Relaxed structures: Fm-3m LiH(100) on P63mc CdS(10-10)

10 cells of LiH(100) on 3 of CdS(10-10), with [001] along [1-210]; the film is strained by +4.0% and +1.6% in the plane and −1.1% along its normal. The learned potential PET-MAD placed the film on the substrate, for up to three pairs of terminations. DFT then relaxed up to 6 Å on each side of the interface, with the rest of the substrate held and the rest of the film rigid, and the same atoms of each slab alone.

The interface (36 Cd, 90 H, 90 Li and 36 S atoms), relaxed in r2SCAN+rVV10:
252
Lattice="4.1492 0 0 0 20.2823 0 0 0 51.2" pbc="T T F"
S 2.075 4.019 6.841
S 2.075 10.78 6.841
S 2.075 17.541 6.841
Cd 2.078 6.305 7.593
Cd 2.078 13.066 7.593
Cd 2.078 19.826 7.593
Cd 0 3.365 8.082
Cd 0 10.125 8.082
Cd 0 16.886 8.082
S 0.002 0.775 8.23
S 0.002 7.536 8.23
S 0.002 14.296 8.23
S 0 4.176 10.547
S 0 10.937 10.547
S 0 17.698 10.547
Cd 0 6.713 10.649
Cd 0 13.474 10.649
Cd 0 20.235 10.649
S 2.075 0.842 11.773
Cd 2.075 3.383 11.773
S 2.075 7.603 11.773
Cd 2.075 10.144 11.773
S 2.075 14.364 11.773
Cd 2.075 16.905 11.773
Cd 2.075 0.003 14.169
S 2.075 4.223 14.169
Cd 2.075 6.763 14.169
S 2.075 10.984 14.169
Cd 2.075 13.524 14.169
S 2.075 17.744 14.169
S 0 0.842 15.367
Cd 0 3.383 15.367
S 0 7.603 15.367
Cd 0 10.144 15.367
S 0 14.364 15.367
Cd 0 16.905 15.367
Cd 0 0.003 17.762
S 0 4.223 17.762
Cd 0 6.763 17.762
S 0 10.984 17.762
Cd 0 13.524 17.762
S 0 17.744 17.762
S 2.075 0.842 18.96
Cd 2.075 3.383 18.96
S 2.075 7.603 18.96
Cd 2.075 10.144 18.96
S 2.075 14.364 18.96
Cd 2.075 16.905 18.96
Cd 2.075 0.003 21.356
S 2.075 4.223 21.356
Cd 2.075 6.763 21.356
S 2.075 10.984 21.356
Cd 2.075 13.524 21.356
S 2.075 17.744 21.356
Cd 0 3.305 22.496
S 0 7.617 22.51
Cd 0 10.144 22.476
S 0.001 14.411 22.456
S 0 0.786 22.557
Cd 0.001 16.97 22.601
Cd 4.145 6.635 24.84
Cd 0.015 13.599 24.823
S 0.024 4.133 24.901
S 4.146 10.975 24.909
Cd 0.001 0.057 25.005
S 0.037 17.728 25.042
Cd 2.07 9.747 25.468
S 2.091 14.189 26.024
Cd 2.1 3.364 26.113
S 2.07 7.394 26.052
Cd 2.116 16.706 26.11
S 2.077 0.839 26.183
H 2.136 4.018 27.915
H 2.151 16.769 28.044
Li 2.165 6.542 28.403
Li 2.167 14.159 28.427
Li 0.082 4.174 28.508
Li 2.172 1.895 28.57
H 0.078 6.24 28.588
Li 0.1 12.293 28.625
H 0.079 14.446 28.641
Li 0.089 16.511 28.579
Li 0.113 0.173 28.685
H 0.076 2.164 28.669
Li 0.102 8.355 28.687
H 0.11 10.306 28.656
H 2.176 12.254 28.712
H 0.09 18.501 28.683
Li 2.176 18.636 28.687
H 2.185 8.408 28.845
Li 2.181 10.317 28.828
H 2.176 0.124 28.985
H 0.092 4.226 30.533
Li 0.092 6.238 30.524
Li 0.093 14.408 30.53
Li 0.092 2.208 30.586
H 2.165 2.273 30.627
H 2.166 6.193 30.569
H 0.099 12.363 30.628
Li 2.173 12.368 30.625
H 2.167 14.447 30.576
H 0.095 16.433 30.567
H 2.17 18.356 30.647
Li 0.096 18.453 30.625
H 0.098 0.186 30.724
Li 2.174 0.192 30.728
Li 2.166 4.229 30.701
H 0.101 8.284 30.664
Li 2.174 8.283 30.665
Li 0.102 10.328 30.671
H 2.176 10.345 30.704
Li 2.168 16.411 30.722
Li 0.097 0.191 32.623
H 0.095 2.235 32.622
Li 2.17 2.219 32.615
Li 0.095 4.243 32.617
H 2.17 4.242 32.609
H 0.095 6.243 32.6
Li 2.17 6.266 32.594
Li 0.098 8.276 32.604
H 2.173 8.276 32.626
H 0.099 10.33 32.63
Li 2.173 10.333 32.623
Li 0.098 12.374 32.597
H 2.172 12.377 32.615
H 0.096 14.401 32.602
Li 2.171 14.375 32.595
Li 0.096 16.403 32.622
H 2.171 16.405 32.619
H 0.097 18.42 32.626
Li 2.171 18.434 32.626
H 2.171 0.184 32.653
H 0.097 0.185 34.598
Li 2.171 0.185 34.598
Li 0.097 2.213 34.598
H 2.171 2.213 34.598
H 0.097 4.241 34.598
Li 2.171 4.241 34.598
Li 0.097 6.269 34.598
H 2.171 6.269 34.598
H 0.097 8.297 34.598
Li 2.171 8.297 34.598
Li 0.097 10.326 34.598
H 2.171 10.326 34.598
H 0.097 12.354 34.598
Li 2.171 12.354 34.598
Li 0.097 14.382 34.598
H 2.171 14.382 34.598
H 0.097 16.41 34.598
Li 2.171 16.41 34.598
Li 0.097 18.439 34.598
H 2.171 18.439 34.598
Li 0.097 0.185 36.571
H 2.171 0.185 36.571
H 0.097 2.213 36.571
Li 2.171 2.213 36.571
Li 0.097 4.241 36.571
H 2.171 4.241 36.571
H 0.097 6.269 36.571
Li 2.171 6.269 36.571
Li 0.097 8.297 36.571
H 2.171 8.297 36.571
H 0.097 10.326 36.571
Li 2.171 10.326 36.571
Li 0.097 12.354 36.571
H 2.171 12.354 36.571
H 0.097 14.382 36.571
Li 2.171 14.382 36.571
Li 0.097 16.41 36.571
H 2.171 16.41 36.571
H 0.097 18.439 36.571
Li 2.171 18.439 36.571
H 0.097 0.185 38.544
Li 2.171 0.185 38.544
Li 0.097 2.213 38.544
H 2.171 2.213 38.544
H 0.097 4.241 38.544
Li 2.171 4.241 38.544
Li 0.097 6.269 38.544
H 2.171 6.269 38.544
H 0.097 8.297 38.544
Li 2.171 8.297 38.544
Li 0.097 10.326 38.544
H 2.171 10.326 38.544
H 0.097 12.354 38.544
Li 2.171 12.354 38.544
Li 0.097 14.382 38.544
H 2.171 14.382 38.544
H 0.097 16.41 38.544
Li 2.171 16.41 38.544
Li 0.097 18.439 38.544
H 2.171 18.439 38.544
Li 0.097 0.185 40.517
H 2.171 0.185 40.517
H 0.097 2.213 40.517
Li 2.171 2.213 40.517
Li 0.097 4.241 40.517
H 2.171 4.241 40.517
H 0.097 6.269 40.517
Li 2.171 6.269 40.517
Li 0.097 8.297 40.517
H 2.171 8.297 40.517
H 0.097 10.326 40.517
Li 2.171 10.326 40.517
Li 0.097 12.354 40.517
H 2.171 12.354 40.517
H 0.097 14.382 40.517
Li 2.171 14.382 40.517
Li 0.097 16.41 40.517
H 2.171 16.41 40.517
H 0.097 18.439 40.517
Li 2.171 18.439 40.517
H 0.097 0.186 42.474
Li 2.179 0.189 42.483
Li 0.104 2.217 42.483
H 2.172 2.214 42.474
H 0.097 4.242 42.474
Li 2.179 4.245 42.483
Li 0.104 6.274 42.483
H 2.172 6.271 42.474
H 0.097 8.299 42.474
Li 2.179 8.302 42.483
Li 0.104 10.33 42.483
H 2.172 10.327 42.474
H 0.097 12.355 42.474
Li 2.179 12.358 42.483
Li 0.104 14.386 42.483
H 2.172 14.384 42.474
H 0.097 16.412 42.474
Li 2.179 16.415 42.483
Li 0.104 18.443 42.483
H 2.172 18.44 42.474
Li 0.099 0.185 44.395
Li 2.174 2.213 44.395
Li 0.099 4.241 44.395
Li 2.174 6.269 44.395
Li 0.099 8.298 44.395
Li 2.174 10.326 44.395
Li 0.099 12.354 44.395
Li 2.174 14.382 44.395
Li 0.099 16.411 44.395
Li 2.174 18.439 44.395
H 2.174 0.185 44.462
H 0.1 2.213 44.462
H 2.174 4.241 44.462
H 0.1 6.269 44.462
H 2.174 8.298 44.462
H 0.1 10.326 44.462
H 2.174 12.354 44.462
H 0.1 14.382 44.462
H 2.174 16.411 44.462
H 0.1 18.439 44.462

The strained slab of Fm-3m LiH(100) alone (90 H and 90 Li atoms), relaxed in r2SCAN+rVV10:
180
Lattice="4.1492 0 0 0 20.2823 0 0 0 28.8" pbc="T T F"
Li 0.1 0.184 6.548
H 2.174 0.184 6.495
H 0.1 2.212 6.495
Li 2.175 2.212 6.548
Li 0.1 4.241 6.548
H 2.174 4.241 6.495
H 0.1 6.269 6.495
Li 2.175 6.269 6.548
Li 0.1 8.297 6.548
H 2.174 8.297 6.495
H 0.1 10.325 6.495
Li 2.175 10.325 6.548
Li 0.1 12.354 6.548
H 2.174 12.354 6.495
H 0.1 14.382 6.495
Li 2.175 14.382 6.548
Li 0.1 16.41 6.548
H 2.174 16.41 6.495
H 0.1 18.438 6.495
Li 2.175 18.438 6.548
H 0.1 0.185 8.478
Li 2.173 0.184 8.472
Li 0.099 2.212 8.472
H 2.174 2.213 8.478
H 0.1 4.241 8.478
Li 2.173 4.241 8.472
Li 0.099 6.269 8.472
H 2.174 6.269 8.478
H 0.1 8.297 8.478
Li 2.173 8.297 8.472
Li 0.099 10.325 8.472
H 2.174 10.326 8.478
H 0.1 12.354 8.478
Li 2.173 12.354 8.472
Li 0.099 14.382 8.472
H 2.174 14.382 8.478
H 0.1 16.41 8.478
Li 2.173 16.41 8.472
Li 0.099 18.438 8.472
H 2.174 18.439 8.478
Li 0.098 0.184 10.442
H 2.173 0.184 10.444
H 0.099 2.213 10.444
Li 2.172 2.212 10.442
Li 0.098 4.24 10.442
H 2.173 4.241 10.444
H 0.099 6.269 10.444
Li 2.172 6.269 10.442
Li 0.098 8.297 10.442
H 2.173 8.297 10.444
H 0.099 10.325 10.444
Li 2.172 10.325 10.442
Li 0.098 12.353 10.442
H 2.173 12.354 10.444
H 0.099 14.382 10.444
Li 2.172 14.382 10.442
Li 0.098 16.41 10.442
H 2.173 16.41 10.444
H 0.099 18.439 10.444
Li 2.172 18.438 10.442
H 0.097 0.184 12.406
Li 2.172 0.184 12.406
Li 0.097 2.212 12.406
H 2.172 2.212 12.406
H 0.097 4.24 12.406
Li 2.172 4.24 12.406
Li 0.097 6.269 12.406
H 2.172 6.269 12.406
H 0.097 8.297 12.406
Li 2.172 8.297 12.406
Li 0.097 10.325 12.406
H 2.172 10.325 12.406
H 0.097 12.353 12.406
Li 2.172 12.353 12.406
Li 0.097 14.382 12.406
H 2.172 14.382 12.406
H 0.097 16.41 12.406
Li 2.172 16.41 12.406
Li 0.097 18.438 12.406
H 2.172 18.438 12.406
Li 0.097 0.184 14.379
H 2.172 0.184 14.379
H 0.097 2.212 14.379
Li 2.172 2.212 14.379
Li 0.097 4.24 14.379
H 2.172 4.24 14.379
H 0.097 6.269 14.379
Li 2.172 6.269 14.379
Li 0.097 8.297 14.379
H 2.172 8.297 14.379
H 0.097 10.325 14.379
Li 2.172 10.325 14.379
Li 0.097 12.353 14.379
H 2.172 12.353 14.379
H 0.097 14.382 14.379
Li 2.172 14.382 14.379
Li 0.097 16.41 14.379
H 2.172 16.41 14.379
H 0.097 18.438 14.379
Li 2.172 18.438 14.379
H 0.097 0.184 16.352
Li 2.172 0.184 16.352
Li 0.097 2.212 16.352
H 2.172 2.212 16.352
H 0.097 4.24 16.352
Li 2.172 4.24 16.352
Li 0.097 6.269 16.352
H 2.172 6.269 16.352
H 0.097 8.297 16.352
Li 2.172 8.297 16.352
Li 0.097 10.325 16.352
H 2.172 10.325 16.352
H 0.097 12.353 16.352
Li 2.172 12.353 16.352
Li 0.097 14.382 16.352
H 2.172 14.382 16.352
H 0.097 16.41 16.352
Li 2.172 16.41 16.352
Li 0.097 18.438 16.352
H 2.172 18.438 16.352
Li 0.097 0.184 18.325
H 2.172 0.184 18.325
H 0.097 2.212 18.325
Li 2.172 2.212 18.325
Li 0.097 4.24 18.325
H 2.172 4.24 18.325
H 0.097 6.269 18.325
Li 2.172 6.269 18.325
Li 0.097 8.297 18.325
H 2.172 8.297 18.325
H 0.097 10.325 18.325
Li 2.172 10.325 18.325
Li 0.097 12.353 18.325
H 2.172 12.353 18.325
H 0.097 14.382 18.325
Li 2.172 14.382 18.325
Li 0.097 16.41 18.325
H 2.172 16.41 18.325
H 0.097 18.438 18.325
Li 2.172 18.438 18.325
H 0.098 0.185 20.283
Li 2.179 0.188 20.291
Li 0.104 2.216 20.291
H 2.172 2.213 20.283
H 0.098 4.242 20.283
Li 2.179 4.245 20.291
Li 0.104 6.273 20.291
H 2.172 6.27 20.283
H 0.098 8.298 20.283
Li 2.179 8.301 20.291
Li 0.104 10.329 20.291
H 2.172 10.326 20.283
H 0.098 12.355 20.283
Li 2.179 12.358 20.291
Li 0.104 14.386 20.291
H 2.172 14.383 20.283
H 0.098 16.411 20.283
Li 2.179 16.414 20.291
Li 0.104 18.442 20.291
H 2.172 18.439 20.283
Li 0.1 0.184 22.204
Li 2.175 2.212 22.204
Li 0.1 4.241 22.204
Li 2.175 6.269 22.204
Li 0.1 8.297 22.204
Li 2.175 10.325 22.204
Li 0.1 12.354 22.204
Li 2.175 14.382 22.204
Li 0.1 16.41 22.204
Li 2.175 18.438 22.204
H 2.175 0.184 22.27
H 0.1 2.212 22.27
H 2.175 4.241 22.27
H 0.1 6.269 22.27
H 2.175 8.297 22.27
H 0.1 10.325 22.27
H 2.175 12.354 22.27
H 0.1 14.382 22.27
H 2.175 16.41 22.27
H 0.1 18.438 22.27
